Relaxed structures from a DFT study of an ordered monolayer of the amine C8H19N (R-NH2 → RNH2*, R = octyl) on bare W(110)

They can include metastable forms, forms that only their symmetry keeps from distorting, and reference structures, such as a clean host or a free molecule. Many lattices were held, and may come from another functional. Learned potentials proposed many of the starting structures, and made any amorphous part.

A slab (8 C, 19 H, 1 N and 12 W atoms), relaxed in rev-vdW-DF2 with the first 6 atoms held:
40
Lattice="0.9126 5.1624 0 -3.6504 2.5812 0 0 0 36" pbc="T T F"
W -1.825 1.291 1
W -2.738 3.872 1
W 0 3.872 1
W 0 0 3.235
W -0.913 2.581 3.235
W -1.825 5.162 3.235
W -1.825 1.291 5.501
W -2.742 3.869 5.48
W 0.001 3.876 5.48
W -0.897 2.597 7.64
W -1.831 5.151 7.643
W 0.899 5.17 7.785
N -3.506 2.562 10.101
H -2.583 2.122 10.229
H -3.405 3.558 10.337
H -0.09 3.46 10.494
H -0.93 4.986 10.734
C 0.033 4.473 10.925
C 0.337 4.386 12.418
H -0.856 2.601 12.643
H -2.33 6.479 12.569
H 0.425 5.398 12.862
H -1.727 4.093 13.01
C -0.749 3.587 13.141
C -0.484 3.368 14.63
H -1.673 1.569 14.781
H 0.495 2.867 14.759
H -0.39 4.347 15.14
H -2.551 3.045 15.189
C -1.573 2.538 15.311
C -1.321 2.274 16.795
H -0.337 1.779 16.921
H -1.573 5.619 16.889
H -1.246 3.236 17.338
H -2.474 7.073 17.315
C -1.494 6.575 17.441
C -1.243 6.295 18.921
H -0.288 5.764 19.068
H -2.041 5.675 19.359
H -2.105 2.07 19.499

A slab (8 C, 19 H, 1 N and 12 W atoms), relaxed in rev-vdW-DF2 with the first 6 atoms held:
40
Lattice="0.9126 5.1624 0 -3.6504 2.5812 0 0 0 36" pbc="T T F"
W -1.825 1.291 1
W -2.738 3.872 1
W 0 3.872 1
W 0 0 3.235
W -0.913 2.581 3.235
W -1.825 5.162 3.235
W -1.821 1.294 5.481
W -2.737 3.871 5.5
W -0.001 3.868 5.479
W 0.89 5.146 7.64
W -1.823 5.176 7.643
W -0.893 2.573 7.786
N -1.145 2.604 10.084
H -2.042 3.106 10.171
H -1.336 1.61 10.27
H 0.108 4.173 10.632
H -2.868 5.145 10.893
C -0.14 3.163 11.012
H -1.863 1.454 12.519
C -0.593 3.217 12.469
H -1.437 3.929 12.562
H -0.176 1.143 12.954
C -1.002 1.873 13.077
H 0.231 3.652 13.067
C -1.374 1.992 14.556
H -1.739 5.409 14.642
H -2.194 2.729 14.665
H -0.517 2.417 15.114
H -0.061 5.096 15.093
C -0.881 5.834 15.2
H -2.573 4.249 16.723
C -1.255 5.961 16.678
H -2.058 6.716 16.793
H -1.303 1.191 17.248
H -0.908 3.887 17.176
C -1.711 4.639 17.297
C -2.087 4.759 18.772
H -2.907 5.484 18.915
H -2.418 3.794 19.187
H -1.231 5.106 19.373

A slab (8 C, 19 H, 1 N and 12 W atoms), relaxed in rev-vdW-DF2 with the first 6 atoms held:
40
Lattice="0.9126 5.1624 0 -3.6504 2.5812 0 0 0 36" pbc="T T F"
W -1.825 1.291 1
W -2.738 3.872 1
W 0 3.872 1
W 0 0 3.235
W -0.913 2.581 3.235
W -1.825 5.162 3.235
W -1.824 1.291 5.499
W -2.738 3.868 5.482
W 0.004 3.875 5.48
W -0.907 2.607 7.642
W -1.839 5.153 7.642
W -3.627 2.57 7.786
N -0.149 0.197 10.084
H -0.2 5.714 10.155
H -3.175 3.577 10.253
H -2.607 5.891 10.457
C -2.654 6.831 11.043
H -1.666 6.979 11.517
H -1.065 3.978 11.558
C -0.107 4.149 12.09
H 0.237 2.064 12.562
H -0.212 5.114 12.622
C 0.128 3.027 13.1
H -1.948 2.706 13.63
H -2.556 5.774 13.616
C -0.985 2.904 14.142
H -0.613 0.837 14.669
H -1.115 3.877 14.654
C -0.726 1.813 15.181
H 0.246 2.003 15.676
H -1.885 6.695 15.747
C -1.822 1.704 16.242
H -0.552 4.792 16.731
H -1.921 2.672 16.77
C -0.658 5.756 17.264
H -0.598 0.769 17.76
H -2.739 5.448 17.853
C -1.758 5.641 18.319
H -1.848 6.573 18.901
H -1.554 4.823 19.028

A slab (16 C, 38 H, 2 N and 28 W atoms), relaxed in rev-vdW-DF2 with the first 14 atoms held:
84
Lattice="4.563 10.3248 0 -3.6504 2.5812 0 0 0 36" pbc="T T F"
W -1.825 1.291 1
W -2.738 3.872 1
W 0 3.872 1
W -0.913 6.453 1
W 1.825 6.453 1
W 0.913 9.034 1
W 3.65 9.034 1
W 0 0 3.235
W -0.913 2.581 3.235
W -1.825 5.162 3.235
W 0.913 5.162 3.235
W 0 7.744 3.235
W 2.738 7.744 3.235
W 1.825 10.325 3.235
W -2.738 3.872 5.475
W 0.002 3.873 5.479
W -0.91 6.457 5.5
W 1.824 6.45 5.481
W 0.917 9.039 5.481
W 3.648 9.032 5.507
W 2.735 11.613 5.488
W -3.622 2.614 7.649
W -1.847 5.133 7.64
W 2.728 7.736 7.648
W 0.015 7.778 7.637
W -0.912 2.58 7.659
W 0.911 5.151 7.773
W 1.826 10.329 7.808
N 0.881 5.284 10.07
H 1.178 6.266 10.143
N 1.978 10.517 10.119
H 2.82 11.111 10.119
H -1.215 5.089 10.208
H 1.67 4.71 10.392
H 1.197 11.125 10.396
H 2.487 8.507 10.467
H -0.173 2.874 10.719
C -0.334 5.012 10.881
H 0.08 8.731 10.986
C 2.127 9.375 11.057
C -0.306 3.635 11.517
H -2.427 3.242 11.601
H -0.438 5.781 11.669
C 0.823 9.024 11.758
H 2.897 9.616 11.817
H 0.574 3.555 12.186
C -1.583 3.36 12.31
H 1.356 6.988 12.277
H 0.422 9.923 12.264
H -1.208 1.247 12.617
C 1.006 7.907 12.785
H -1.828 4.242 12.935
H -1.104 7.421 12.907
C -1.474 2.137 13.218
H 0.986 11.965 13.319
H 1.82 8.183 13.484
C -0.253 7.599 13.595
H -0.629 2.286 13.919
H 0.18 5.503 13.918
C 1.816 12.19 14.018
H -0.535 8.488 14.189
C -0.093 6.392 14.52
H 2.277 10.13 14.5
H -3.045 2.787 14.55
H 1.444 3.374 14.663
C 1.955 11.049 15.025
H 3.503 7.98 15.091
H 0.764 6.563 15.202
C -1.341 6.08 15.344
H -0.948 3.968 15.554
H 2.767 11.29 15.738
C 0.671 10.767 15.806
H -1.586 6.947 15.987
C -1.196 4.825 16.207
H 1.087 8.672 16.265
H 0.328 1.779 16.371
H 4.021 9.098 16.352
C 0.8 9.601 16.786
H -0.331 4.949 16.884
C -2.445 4.501 17.025
H -0.147 9.41 17.316
H 1.572 9.805 17.545
H -2.314 3.577 17.612
H 0.964 2.733 17.729

A slab (16 C, 38 H, 2 N and 28 W atoms), relaxed in rev-vdW-DF2 with the first 14 atoms held:
84
Lattice="-9.1259 2.5812 0 -0.9126 -5.1624 0 0 0 36" pbc="T T F"
W -2.738 -3.872 1
W -9.126 -1.291 1
W -6.388 -1.291 1
W -3.65 -1.291 1
W -0.913 -1.291 1
W -7.301 1.291 1
W -4.563 1.291 1
W -7.301 -2.581 3.235
W -4.563 -2.581 3.235
W -1.825 -2.581 3.235
W -8.213 0 3.235
W -5.476 0 3.235
W -2.738 0 3.235
W 0 0 3.235
W -5.488 -3.867 5.486
W -2.738 -3.871 5.48
W -9.127 -1.29 5.502
W -6.392 -1.293 5.484
W -3.637 -1.294 5.487
W -0.912 -1.297 5.487
W -7.302 1.297 5.486
W -4.552 -2.575 7.633
W -5.461 -0.013 7.644
W -2.744 0.025 7.648
W -0.912 -5.161 7.65
W -8.192 0.009 7.652
W -7.325 -2.58 7.79
W -1.825 -2.576 7.782
N -6.931 -2.667 10.081
N -1.685 -2.348 10.079
H -6.323 -1.834 10.113
H -1.062 -1.526 10.054
H -6.312 -3.479 10.214
H -1.108 -3.144 10.377
H -3.549 -1.5 10.539
H -3.883 -3.953 10.682
H -8.806 -2.018 10.738
H -7.97 0.653 10.744
C -2.789 -2.127 11.046
C -7.961 -2.602 11.147
C -3.403 -3.429 11.534
C -7.547 1.199 11.612
H -2.598 -4.1 11.897
H -2.406 -1.558 11.914
H -7.558 -2.049 12.017
H -6.694 0.593 11.978
H -5.22 -2.533 12.303
H -0.309 -0.622 12.337
H -4.578 0.117 12.466
H -9.603 -0.533 12.592
C -4.399 -3.183 12.666
C -8.578 1.376 12.73
C -4.07 0.7 13.26
C -9.102 0.085 13.359
H -3.902 -2.609 13.472
H -8.138 2.005 13.529
H -3.241 0.056 13.616
H -8.25 -0.519 13.726
H -5.869 1.596 14.066
H -1.775 -1.599 14.16
H -6.11 -0.911 14.273
H -2.063 -4.086 14.364
C -5.031 0.961 14.418
C -0.943 -2.238 14.516
C -5.588 -0.314 15.047
C -1.52 -3.509 15.138
H -5.424 -3.608 15.194
H -0.43 -1.646 15.298
H -4.747 -0.947 15.392
H -9.817 -1.581 15.475
H -7.369 0.584 15.878
H -3.281 -2.582 15.979
H -7.615 -1.945 16.076
C -6.534 -0.056 16.219
H -2.671 0.064 16.194
C -2.454 -3.235 16.317
C -7.084 -1.343 16.831
C -3.025 -4.508 16.939
H -6.002 0.529 16.993
H -1.908 -2.656 17.086
H -6.27 -1.969 17.234
H -1.307 0.011 17.332
H -7.787 -1.137 17.654
H -3.708 -4.282 17.773

A slab (16 C, 38 H, 2 N and 28 W atoms), relaxed in rev-vdW-DF2 with the first 14 atoms held:
84
Lattice="0 7.7436 0 -6.3882 2.5812 0 0 0 36" pbc="T T F"
W -1.825 1.291 1
W -5.476 3.872 1
W -2.738 3.872 1
W 0 3.872 1
W -3.65 6.453 1
W -0.913 6.453 1
W -4.563 9.034 1
W 0 0 3.235
W -3.65 2.581 3.235
W -0.913 2.581 3.235
W -4.563 5.162 3.235
W -1.825 5.162 3.235
W -5.476 7.744 3.235
W -2.738 7.744 3.235
W -1.826 1.298 5.502
W -5.486 3.884 5.49
W -2.727 3.855 5.495
W -0.002 3.866 5.495
W -3.651 6.46 5.481
W -0.927 6.464 5.489
W -4.549 9.021 5.491
W -6.37 2.583 7.625
W -1.815 5.148 7.633
W -4.541 5.164 7.634
W -3.649 2.588 7.669
W -5.477 7.754 7.655
W -0.919 2.59 7.806
W -2.765 7.746 7.779
N -2.471 7.594 10.036
H -5.948 4.596 10.142
H -6.339 6.194 10.084
H -1.679 6.932 10.061
N -0.355 2.672 10.207
H -2.079 8.525 10.214
H -5.234 8.359 10.468
H -3.941 6.295 10.765
H -2.837 3.565 11.019
C -3.466 7.245 11.074
C -4.499 8.341 11.299
H -4.003 9.331 11.25
C -0.985 2.575 11.548
H -1.408 1.565 11.686
H -1.603 4.635 11.695
C -2.055 3.628 11.801
H -2.933 7.056 12.026
H -0.603 6.745 12.198
H -0.201 2.668 12.327
C -5.2 8.191 12.648
H -5.723 7.217 12.699
H -5.672 2.547 12.869
H -4.473 4.577 12.863
C -6.188 9.314 12.961
C -2.646 3.465 13.204
H -3.135 2.474 13.285
H -3.145 5.542 13.515
H -4.438 8.158 13.453
C -3.64 4.556 13.595
H -1.825 3.45 13.948
H -2.194 7.777 14.029
H -0.932 5.631 14.44
C -0.404 6.601 14.359
H -0.828 0.959 14.657
H -6 5.563 14.747
C -1.353 7.732 14.749
C -4.194 4.396 15.011
H -4.721 3.427 15.101
H -5.97 9.132 15.101
H -4.611 6.499 15.299
C -5.129 5.53 15.431
H -3.348 4.344 15.725
H -3.726 8.759 15.862
C -1.909 7.588 16.167
H -2.425 6.614 16.259
H -2.359 1.954 16.497
C -2.863 8.719 16.549
H -1.032 4.047 16.617
C -5.622 5.416 16.873
H -1.067 7.551 16.883
H -6.149 4.452 17.004
H -6.014 7.535 17.213
C -0.152 3.988 17.28
H -4.749 5.38 17.552
H -3.255 8.596 17.572
H -0.517 3.874 18.312

A slab (8 C, 19 H, 1 N and 16 W atoms), relaxed in rev-vdW-DF2 with the first 8 atoms held:
44
Lattice="-5.4756 0 0 -0.9126 -5.1624 0 0 0 36" pbc="T T F"
W -5.476 -3.872 1
W -2.738 -3.872 1
W -3.65 -1.291 1
W -0.913 -1.291 1
W -4.563 -2.581 3.235
W -1.825 -2.581 3.235
W -2.738 0 3.235
W 0 0 3.235
W -5.462 -3.877 5.488
W -2.735 -3.874 5.484
W -3.651 -1.288 5.484
W -0.928 -1.287 5.49
W -4.571 -2.577 7.64
W -0.008 0 7.642
W -1.823 -2.586 7.656
W -2.729 -0.014 7.783
N -3.808 -5.113 10.08
H -4.175 -4.16 10.2
H -3.674 -0.595 10.277
H -1.762 -4.965 10.514
H -1.41 -2.242 10.462
C -1.762 -0.183 11.013
C -1.595 -1.648 11.383
H -2.537 -2.029 11.829
H -2.829 -4.749 11.933
H -4.973 -1.522 11.877
H -5.569 -3.949 12.061
C -0.442 -1.832 12.37
C -5.761 -3.256 12.903
H -0.575 -1.14 13.224
H -1.244 -3.584 13.349
H -3.695 -3.037 13.501
H -3.37 -0.337 13.654
C -4.649 -3.383 13.945
C -4.463 -4.798 14.493
H -4.856 -2.69 14.783
H -5.403 -5.137 14.971
H -2.383 -4.551 15.024
H -1.98 -1.868 15.195
C -3.315 -4.91 15.499
C -2.194 -1.169 16.021
H -3.504 -4.226 16.346
H -3.095 -1.538 16.538
H -1.355 -1.222 16.733

A slab (8 C, 19 H, 1 N and 16 W atoms), relaxed in rev-vdW-DF2 with the first 8 atoms held:
44
Lattice="5.4756 0 0 -1.8252 5.1624 0 0 0 36" pbc="T T F"
W 0.913 1.291 1
W 3.65 1.291 1
W 0 3.872 1
W 2.738 3.872 1
W 0 0 3.235
W 2.738 0 3.235
W -0.913 2.581 3.235
W 1.825 2.581 3.235
W 0.928 1.279 5.498
W 3.653 1.297 5.482
W -0.004 3.868 5.487
W 2.722 3.883 5.499
W 1.821 2.575 7.641
W 3.638 5.157 7.638
W 4.557 2.576 7.657
W 2.738 0.006 7.813
N 0.797 5.04 10.102
H -0.068 4.484 10.162
H 1.569 4.412 10.36
H 2.022 1.85 10.495
H 4.531 1.797 10.549
C 2.565 1.041 11.024
C 3.947 1.51 11.449
H 4.492 0.664 11.916
H 1.976 0.772 11.921
H 3.443 3.559 11.922
H 0.442 3.352 12.275
C 3.865 2.672 12.439
C -0.268 3.044 13.067
H 3.148 2.422 13.246
H 0.179 2.142 13.531
H -0.89 5.026 13.674
H 1.632 4.908 13.874
C -0.381 4.148 14.119
C 0.965 4.583 14.697
H -1.042 3.805 14.939
H 1.465 3.709 15.161
H 2.19 1.417 15.26
H 4.719 1.288 15.508
C 2.679 0.543 15.73
C 4.033 0.957 16.306
H 2.007 0.222 16.547
H 4.516 0.112 16.825
H 3.934 1.781 17.03

A slab (8 C, 19 H, 1 N and 16 W atoms), relaxed in rev-vdW-DF2 with the first 8 atoms held:
44
Lattice="3.6504 5.1624 0 -3.6504 2.5812 0 0 0 36" pbc="T T F"
W -1.825 1.291 1
W 0.913 1.291 1
W 0 3.872 1
W 2.738 3.872 1
W 0 0 3.235
W -0.913 2.581 3.235
W 1.825 2.581 3.235
W 0.913 5.162 3.235
W -1.825 1.29 5.482
W 0.912 1.29 5.482
W 0.002 3.875 5.486
W 2.737 3.87 5.503
W -3.638 2.597 7.642
W -1.843 5.131 7.642
W -0.911 2.579 7.662
W 0.915 5.17 7.792
H 0.635 4.009 10.15
N 0.884 5.006 10.092
H 2.964 5.166 10.353
H 0.053 5.528 10.399
H -1.665 2.281 10.623
C 2.049 5.318 10.962
C -1.632 1.582 11.486
H 0.497 1.831 11.75
H 2.078 4.611 11.814
H 1.086 6.905 12.063
H -0.53 4.043 12.338
C -0.421 1.878 12.37
H -0.318 1.077 13.13
C -0.495 3.226 13.087
H 1.627 3.337 13.501
H -1.448 3.294 13.644
C 0.672 3.459 14.047
H 0.609 5.62 13.954
C 0.646 4.827 14.728
H 0.668 2.665 14.821
H 2.776 4.969 15.054
H -0.289 4.93 15.31
H -1.861 2.095 15.57
C 1.846 5.076 15.642
C 1.821 6.447 16.318
H 1.884 4.284 16.413
H -0.937 1.442 16.945
H 0.935 6.557 16.963
